Relaxed structures: Fm-3m LiF(100) on C2/m Gd3BiO3(20-1)

5 cells of LiF(100) on 1 of Gd3BiO3(20-1), with [001] along [010]; the film is strained by +4.9% and −0.8% in the plane and −1.0% along its normal. The learned potential PET-MAD placed the film on the substrate, for up to three pairs of terminations. DFT then relaxed up to 6 Å on each side of the interface, with the rest of the substrate held and the rest of the film rigid, and the same atoms of each slab alone.

The interface (8 Bi, 45 F, 24 Gd, 45 Li and 24 O atoms), relaxed in r2SCAN+rVV10:
146
Lattice="3.9347 0 0 -1.9673 10.3994 0 0 0 57.6" pbc="T T F"
Bi -0.007 5.582 6.893
Gd 0 8.939 7.971
Gd 1.967 2.775 8.738
O 1.968 8.703 8.916
O 1.968 0.373 9.187
Gd 1.966 6.37 9.434
O 0.001 2.412 9.662
O 1.967 4.322 10.232
Gd 0.001 0.246 10.372
O 0.001 6.464 10.569
Gd 0 4.114 11.301
O 1.968 8.94 11.997
Gd 0 7.789 12.278
Bi 1.967 1.777 12.838
Bi 1.967 5.599 13.617
Gd 1.967 9.987 14.177
O 0 8.877 14.483
Gd 0 3.248 15.215
Gd 0 7.002 15.848
O 0 0.778 16.058
O 1.967 3.025 16.314
O 0 4.956 16.71
O 1.967 7.203 16.966
Gd 1.967 0.979 17.177
Gd 1.967 4.733 17.81
O 0 9.503 18.541
Gd 1.967 8.394 18.848
Bi 0 2.382 19.408
Bi 0 6.204 20.187
Gd 1.967 0.192 20.747
O 1.967 9.482 21.053
Gd 1.967 3.852 21.785
Gd 1.967 7.607 22.418
O 1.967 1.382 22.628
O 0 3.629 22.884
O 1.967 5.561 23.281
O 0 7.808 23.537
Gd 0 1.583 23.747
Gd 0 5.338 24.38
O 1.967 10.108 25.111
Gd 0 8.999 25.418
Bi 1.967 2.986 25.978
Bi 1.967 6.809 26.757
Gd 0.003 0.76 27.244
O 0.002 10.063 27.659
Gd 0.007 4.511 28.214
O 0.008 2.076 28.989
O 1.974 4.253 29.296
Gd 0.01 8.374 29.29
O 0.009 6.183 29.894
Gd 1.976 2.142 30.065
O 1.972 8.203 30.52
Gd 1.975 5.755 30.841
O 0.024 10.31 30.854
Gd 2.012 9.973 31.907
Bi 0.011 3.34 32.294
F -0.99 8.722 33.58
Li 2.017 1.986 33.791
F 2.915 0.228 33.903
Li -0.529 7.215 34.763
Li 1.555 9.168 34.824
F 1.396 7.299 35.019
Li -0.318 3.56 35.092
Li 1.534 5.282 35.055
F 1.678 3.304 35.204
F -0.456 5.4 35.176
F 1.558 9.555 36.753
Li 1.509 7.404 36.938
Li 3.534 1.172 37.029
Li 1.594 3.144 37.024
F -0.364 3.176 37.043
Li -0.431 5.436 37.048
F -0.462 7.559 36.975
F 1.567 1.11 37.055
F 1.536 5.401 37.08
Li -0.412 9.567 37.077
F 3.529 1.139 38.993
Li 1.562 1.195 38.986
Li -0.396 3.277 38.976
F 1.572 3.255 38.999
F -0.417 5.378 38.994
Li 1.551 5.352 38.982
Li -0.427 7.455 38.965
F 1.54 7.49 38.967
F -0.412 9.51 38.977
Li 1.556 9.504 39.011
F 1.557 1.197 40.952
Li 3.525 1.197 40.952
F -0.41 3.277 40.952
Li 1.557 3.277 40.952
Li -0.41 5.357 40.952
F 1.557 5.357 40.952
F -0.41 7.437 40.952
Li 1.557 7.437 40.952
Li -0.41 9.517 40.952
F 1.557 9.517 40.952
Li 1.557 1.197 42.916
F 3.525 1.197 42.916
Li -0.41 3.277 42.916
F 1.557 3.277 42.916
F -0.41 5.357 42.916
Li 1.557 5.357 42.916
Li -0.41 7.437 42.916
F 1.557 7.437 42.916
F -0.41 9.517 42.916
Li 1.557 9.517 42.916
F 1.557 1.197 44.88
Li 3.525 1.197 44.88
F -0.41 3.277 44.88
Li 1.557 3.277 44.88
Li -0.41 5.357 44.88
F 1.557 5.357 44.88
F -0.41 7.437 44.88
Li 1.557 7.437 44.88
Li -0.41 9.517 44.88
F 1.557 9.517 44.88
Li 1.557 1.197 46.844
F 3.525 1.197 46.844
Li -0.41 3.277 46.844
F 1.557 3.277 46.844
F -0.41 5.357 46.844
Li 1.557 5.357 46.844
Li -0.41 7.437 46.844
F 1.557 7.437 46.844
F -0.41 9.517 46.844
Li 1.557 9.517 46.844
F 1.559 1.195 48.811
Li 3.529 1.201 48.823
F -0.409 3.275 48.811
Li 1.561 3.281 48.823
Li -0.406 5.361 48.823
F 1.559 5.355 48.811
F -0.409 7.435 48.811
Li 1.561 7.441 48.823
Li -0.406 9.521 48.823
F 1.559 9.515 48.811
Li 1.56 1.196 50.738
Li -0.408 3.276 50.738
Li 1.56 5.356 50.738
Li -0.408 7.436 50.738
Li 1.56 9.516 50.738
F 3.527 1.197 50.818
F 1.56 3.277 50.818
F -0.407 5.357 50.818
F 1.56 7.436 50.818
F -0.407 9.516 50.818

The strained slab of Fm-3m LiF(100) alone (45 F and 45 Li atoms), relaxed in r2SCAN+rVV10:
90
Lattice="3.9347 0 0 -1.9673 10.3994 0 0 0 30.24" pbc="T T F"
F 3.538 1.232 7.234
F 1.57 3.312 7.235
F -0.397 5.391 7.235
F 1.571 7.471 7.235
F -0.397 9.55 7.234
Li 1.571 1.22 7.294
Li -0.395 3.298 7.295
Li 1.571 5.376 7.294
Li -0.397 7.459 7.294
Li 1.571 9.537 7.293
F 1.57 1.23 9.226
Li 3.536 1.222 9.214
F -0.397 3.31 9.227
Li 1.57 3.307 9.214
Li -0.398 5.386 9.214
F 1.57 5.39 9.227
F -0.397 7.47 9.227
Li 1.569 7.463 9.215
Li -0.397 9.542 9.213
F 1.57 9.55 9.226
Li 1.569 1.228 11.193
F 3.537 1.23 11.192
Li -0.399 3.308 11.192
F 1.57 3.31 11.192
F -0.397 5.39 11.192
Li 1.568 5.388 11.192
Li -0.401 7.469 11.194
F 1.57 7.47 11.192
F -0.397 9.549 11.192
Li 1.569 9.55 11.193
F 1.569 1.231 13.16
Li 3.537 1.231 13.16
F -0.398 3.311 13.16
Li 1.569 3.311 13.16
Li -0.398 5.391 13.16
F 1.569 5.391 13.16
F -0.398 7.471 13.16
Li 1.569 7.471 13.16
Li -0.398 9.55 13.16
F 1.569 9.55 13.16
Li 1.569 1.231 15.124
F 3.537 1.231 15.124
Li -0.398 3.311 15.124
F 1.569 3.311 15.124
F -0.398 5.391 15.124
Li 1.569 5.391 15.124
Li -0.398 7.471 15.124
F 1.569 7.471 15.124
F -0.398 9.55 15.124
Li 1.569 9.55 15.124
F 1.569 1.231 17.088
Li 3.537 1.231 17.088
F -0.398 3.311 17.088
Li 1.569 3.311 17.088
Li -0.398 5.391 17.088
F 1.569 5.391 17.088
F -0.398 7.471 17.088
Li 1.569 7.471 17.088
Li -0.398 9.55 17.088
F 1.569 9.55 17.088
Li 1.569 1.231 19.052
F 3.537 1.231 19.052
Li -0.398 3.311 19.052
F 1.569 3.311 19.052
F -0.398 5.391 19.052
Li 1.569 5.391 19.052
Li -0.398 7.471 19.052
F 1.569 7.471 19.052
F -0.398 9.55 19.052
Li 1.569 9.55 19.052
F 1.571 1.229 21.019
Li 3.541 1.235 21.031
F -0.397 3.309 21.019
Li 1.573 3.315 21.031
Li -0.394 5.394 21.031
F 1.571 5.389 21.019
F -0.397 7.469 21.019
Li 1.573 7.474 21.031
F 1.571 9.549 21.019
Li -0.394 9.554 21.031
Li 1.572 1.23 22.946
Li -0.396 3.31 22.946
Li 1.571 5.39 22.946
Li -0.396 7.47 22.946
Li 1.572 9.55 22.946
F 3.539 1.23 23.026
F 1.572 3.31 23.026
F -0.395 5.39 23.026
F 1.572 7.47 23.026
F -0.395 9.55 23.026
